Relaxed structures: Pm-3m PdCu3(110) on Pnma NiSi(111)

2 cells of PdCu3(110) on 1 of NiSi(111), with [1-1-1] along [1-10]; the film is strained by +4.4% and −4.3% in the plane and −0.1% along its normal. The learned potential PET-MAD placed the film on the substrate, for up to three pairs of terminations. DFT then relaxed up to 6 Å on each side of the interface, with the rest of the substrate held and the rest of the film rigid, and the same atoms of each slab alone.

The interface (30 Cu, 20 Ni, 10 Pd and 20 Si atoms), relaxed in r2SCAN+rVV10:
80
Lattice="6.0976 0 0 -1.8169 6.2264 0 0 0 38.4" pbc="T T F"
Ni 1.601 3.507 7.119
Ni 2.669 1.095 7.516
Si 4.823 1.474 7.879
Si 3.239 4.412 8.233
Si 0.762 5.252 8.179
Ni -1.395 6.112 8.247
Ni -0.702 3.598 8.535
Si 1.026 2.068 8.671
Ni 3.312 2.448 9.472
Ni 2.393 6.184 9.6
Si 0.337 0.284 10.437
Ni 0.26 5.004 10.576
Si 4.96 3.248 10.772
Si 2.504 4.221 10.765
Ni 1.095 2.46 10.945
Si 2.808 0.916 11.135
Ni 5.029 1.246 11.891
Ni 4.19 4.987 12.159
Si 0.335 5.287 12.864
Ni 2.044 3.76 13.075
Si 0.635 1.997 13.219
Si 4.292 3 13.278
Ni 2.884 1.237 13.421
Si 2.762 5.92 13.649
Ni 0.741 0.005 14.349
Ni -0.101 3.773 14.609
Si 2.131 4.091 15.402
Ni 3.836 2.512 15.563
Si 2.443 0.719 15.739
Si -0.012 1.758 15.653
Ni 2.849 6.206 15.907
Si 4.625 4.73 16.136
Ni 1.619 2.57 17.085
Ni 0.785 5.028 17.054
Ni 5.531 1.415 17.772
Si 3.802 2.936 17.796
Si 1.724 0.628 18.162
Ni 4.601 5.029 18.352
Si 2.47 6.001 18.581
Si 0.115 3.332 18.77
Pd 2.416 3.778 19.55
Cu 4.323 2.1 19.933
Cu 0.511 5.439 19.935
Pd 0.324 0.761 20.071
Cu 4.472 4.513 21.079
Cu 0.419 3.093 21.178
Cu 2.523 6.083 21.226
Cu 2.365 1.498 21.31
Cu 2.463 3.805 22.41
Pd 4.456 2.242 22.479
Pd 0.442 5.347 22.491
Cu 0.305 0.67 22.563
Cu 2.388 1.471 23.808
Cu 0.405 3.028 23.774
Cu 4.496 4.558 23.757
Cu 2.516 6.121 23.781
Pd 0.31 0.683 25.061
Cu 4.429 2.24 25.061
Pd 2.451 3.797 25.061
Cu 0.472 5.353 25.061
Cu 2.37 1.462 26.356
Cu 0.391 3.018 26.356
Cu 4.51 4.575 26.356
Cu 2.531 6.132 26.356
Cu 0.311 0.682 27.632
Pd 4.431 2.238 27.622
Cu 2.451 3.795 27.632
Pd 0.474 5.351 27.622
Cu 2.366 1.459 28.886
Cu 0.395 3.02 28.887
Cu 4.506 4.572 28.886
Cu 2.535 6.133 28.887
Pd 0.31 0.682 30.237
Cu 4.428 2.238 30.23
Pd 2.45 3.796 30.237
Cu 0.47 5.351 30.23
Cu 2.41 1.459 31.337
Cu 0.346 3.018 31.337
Cu 4.551 4.572 31.337
Cu 2.486 6.131 31.337

The strained slab of Pm-3m PdCu3(110) alone (30 Cu and 10 Pd atoms), relaxed in r2SCAN+rVV10:
40
Lattice="6.0976 0 0 -1.8169 6.2264 0 0 0 25.6" pbc="T T F"
Pd 0.31 0.682 7.114
Pd 2.451 3.796 7.116
Cu 4.427 2.236 7.191
Cu 0.472 5.353 7.191
Cu 0.395 3.02 8.349
Cu 2.364 1.458 8.353
Cu 4.506 4.571 8.352
Cu 2.537 6.133 8.351
Cu 0.311 0.681 9.638
Cu 2.451 3.794 9.639
Pd 4.43 2.238 9.672
Pd 0.473 5.351 9.672
Cu 2.37 1.461 10.945
Cu 0.393 3.016 10.945
Cu 4.51 4.575 10.945
Cu 2.533 6.129 10.946
Pd 0.311 0.683 12.213
Cu 4.43 2.239 12.213
Pd 2.451 3.796 12.213
Cu 0.473 5.352 12.213
Cu 2.37 1.461 13.508
Cu 0.392 3.018 13.508
Cu 4.511 4.574 13.508
Cu 2.532 6.131 13.508
Cu 0.312 0.681 14.784
Pd 4.432 2.237 14.774
Cu 2.452 3.794 14.784
Pd 0.474 5.351 14.774
Cu 2.367 1.458 16.038
Cu 0.395 3.019 16.039
Cu 4.507 4.572 16.038
Cu 2.536 6.132 16.039
Pd 0.31 0.681 17.389
Cu 4.428 2.237 17.381
Pd 2.451 3.795 17.389
Cu 0.471 5.351 17.381
Cu 2.411 1.458 18.489
Cu 0.346 3.017 18.489
Cu 4.551 4.571 18.489
Cu 2.487 6.13 18.489

The interface (30 Cu, 20 Ni, 10 Pd and 20 Si atoms), relaxed in r2SCAN+rVV10:
80
Lattice="6.0976 0 0 -1.8169 6.2264 0 0 0 38.4" pbc="T T F"
Si 3.081 2.707 7.316
Si 0.781 0.235 7.496
Ni 4.714 1.145 7.508
Si 1.303 5.717 7.484
Ni 3.524 4.868 7.757
Si -0.727 3.432 7.886
Ni 1.428 3.71 8.624
Ni 2.387 1.225 8.944
Si 4.646 1.576 9.688
Ni 0.241 0.023 9.856
Si 3.125 4.47 10.003
Si 0.68 5.456 10.038
Ni -0.721 3.718 10.254
Si 0.983 2.192 10.401
Ni 3.217 2.489 11.174
Ni 4.185 0.007 11.409
Si 0.335 0.31 12.136
Ni 0.227 5.009 12.347
Si 4.916 3.246 12.49
Si 2.475 4.249 12.55
Ni 1.067 2.486 12.693
Si 2.776 0.959 12.904
Ni 5.021 1.255 13.626
Ni 4.181 5.006 13.894
Si 0.329 5.34 14.626
Ni 2.022 3.782 14.818
Si 0.619 2.012 14.991
Si 4.248 3.001 15.011
Ni 2.863 1.238 15.202
Si 2.787 5.954 15.398
Ni 0.769 0.057 16.193
Ni -0.154 3.806 16.279
Si 2.15 4.079 17.117
Ni 3.872 2.546 17.251
Si -0.002 1.926 17.544
Ni 4.681 0.073 17.609
Si 2.461 0.798 17.579
Si 4.506 4.656 17.894
Ni 0.58 4.843 18.455
Ni 1.809 2.622 18.86
Cu 0.503 0.478 19.259
Pd -0.844 2.98 19.608
Cu 3.114 4.809 19.76
Pd 3.081 0.484 19.874
Cu 1.185 3.966 20.983
Cu 3.232 2.607 21.091
Cu -0.718 5.364 21.091
Cu 5.143 0.84 21.177
Pd 1.192 1.593 22.157
Cu -0.801 3.148 22.317
Cu 3.116 0.019 22.371
Pd 3.288 4.75 22.36
Cu 5.241 0.844 23.637
Cu 3.217 2.359 23.607
Cu 1.242 3.897 23.593
Cu -0.733 5.497 23.622
Pd 3.154 0.033 24.889
Cu 1.175 1.589 24.889
Pd -0.803 3.146 24.889
Cu 3.315 4.702 24.889
Cu 5.213 0.811 26.184
Cu 3.235 2.367 26.184
Cu 1.256 3.924 26.184
Cu -0.723 5.481 26.184
Pd 1.177 1.587 27.45
Pd 3.317 4.7 27.45
Cu 3.154 0.031 27.46
Cu -0.803 3.144 27.46
Cu 5.209 0.808 28.714
Cu 3.238 2.369 28.715
Cu 1.252 3.921 28.714
Cu -0.719 5.482 28.715
Pd 3.153 0.031 30.065
Cu 1.174 1.587 30.058
Pd -0.804 3.144 30.065
Cu 3.314 4.7 30.058
Cu 5.254 0.808 31.165
Cu 3.189 2.367 31.165
Cu 1.296 3.921 31.165
Cu -0.768 5.48 31.165

The interface (30 Cu, 20 Ni, 10 Pd and 20 Si atoms), relaxed in r2SCAN+rVV10:
80
Lattice="6.0976 0 0 -1.8169 6.2264 0 0 0 38.4" pbc="T T F"
Ni 1.601 3.507 7.119
Ni 2.669 1.095 7.515
Si 4.823 1.474 7.879
Si 3.239 4.412 8.233
Si 0.762 5.252 8.179
Ni -1.395 6.112 8.247
Ni -0.702 3.598 8.535
Si 1.026 2.068 8.671
Ni 3.312 2.448 9.472
Ni 2.393 6.184 9.6
Si 0.337 0.284 10.437
Ni 0.26 5.004 10.575
Si 4.96 3.248 10.772
Si 2.504 4.221 10.765
Ni 1.095 2.46 10.945
Si 2.808 0.916 11.135
Ni 5.029 1.246 11.89
Ni 4.19 4.987 12.159
Si 0.335 5.287 12.864
Ni 2.044 3.76 13.075
Si 0.635 1.997 13.219
Si 4.292 3 13.278
Ni 2.884 1.237 13.421
Si 2.763 5.922 13.65
Ni 0.737 0.004 14.347
Ni -0.101 3.772 14.616
Si 2.131 4.091 15.398
Ni 3.834 2.516 15.547
Si 2.444 0.724 15.725
Si -0.012 1.757 15.673
Ni 2.855 6.213 15.915
Si 4.613 4.719 16.139
Ni 0.778 5.025 17.032
Ni 1.64 2.567 17.084
Ni 5.588 1.378 17.832
Si 3.818 2.911 17.795
Si 1.728 0.622 18.157
Ni 4.563 5.04 18.359
Si 2.446 5.986 18.561
Si 0.153 3.354 18.703
Cu 2.494 3.768 19.522
Cu 4.403 2.097 19.904
Cu 0.481 5.376 19.871
Cu 0.371 0.655 20.041
Cu 4.513 4.454 21.013
Cu 2.422 1.426 21.136
Pd 0.473 3.018 21.063
Pd 2.559 6.011 21.101
Cu 4.504 2.165 22.399
Cu 2.51 3.711 22.363
Cu 0.502 5.298 22.419
Cu 0.343 0.632 22.457
Pd 2.425 1.408 23.69
Cu 0.446 2.965 23.679
Pd 4.55 4.5 23.651
Cu 2.573 6.056 23.686
Cu 0.36 0.619 24.958
Cu 4.479 2.176 24.958
Cu 2.5 3.732 24.958
Cu 0.521 5.289 24.958
Cu 2.419 1.397 26.253
Pd 0.441 2.954 26.253
Cu 4.56 4.511 26.253
Pd 2.581 6.067 26.253
Cu 0.36 0.617 27.517
Cu 4.479 2.176 27.52
Cu 2.5 3.73 27.517
Cu 0.522 5.289 27.52
Pd 2.419 1.397 28.792
Cu 0.438 2.952 28.809
Pd 4.56 4.511 28.792
Cu 2.578 6.065 28.809
Cu 0.355 0.616 30.109
Cu 4.483 2.175 30.11
Cu 2.496 3.729 30.109
Cu 0.526 5.288 30.11
Cu 2.419 1.393 31.283
Pd 0.442 2.951 31.344
Cu 4.559 4.506 31.283
Pd 2.583 6.064 31.344

The strained slab of Pm-3m PdCu3(110) alone (30 Cu and 10 Pd atoms), relaxed in r2SCAN+rVV10:
40
Lattice="6.0976 0 0 -1.8169 6.2264 0 0 0 25.6" pbc="T T F"
Cu 0.398 0.618 7.116
Cu 4.429 2.182 7.12
Cu 2.536 3.73 7.119
Cu 0.47 5.293 7.119
Cu 2.414 1.398 8.222
Pd 0.435 2.955 8.216
Cu 4.554 4.512 8.223
Pd 2.577 6.07 8.213
Cu 0.348 0.62 9.569
Cu 4.479 2.179 9.57
Cu 2.49 3.732 9.572
Cu 0.524 5.292 9.568
Pd 2.414 1.399 10.831
Cu 0.436 2.954 10.82
Pd 4.557 4.511 10.83
Cu 2.576 6.065 10.819
Cu 0.352 0.624 12.098
Cu 4.471 2.18 12.098
Cu 2.493 3.737 12.098
Cu 0.514 5.293 12.098
Cu 2.412 1.402 13.393
Pd 0.433 2.959 13.393
Cu 4.552 4.515 13.393
Pd 2.573 6.072 13.393
Cu 0.352 0.622 14.657
Cu 4.471 2.18 14.66
Cu 2.492 3.735 14.657
Cu 0.514 5.293 14.66
Pd 2.412 1.402 15.931
Cu 0.43 2.957 15.948
Pd 4.552 4.515 15.931
Cu 2.571 6.07 15.948
Cu 0.348 0.621 17.249
Cu 4.476 2.179 17.25
Cu 2.488 3.734 17.249
Cu 0.519 5.293 17.25
Cu 2.411 1.398 18.423
Cu 4.552 4.511 18.423
Pd 0.435 2.956 18.484
Pd 2.575 6.069 18.484
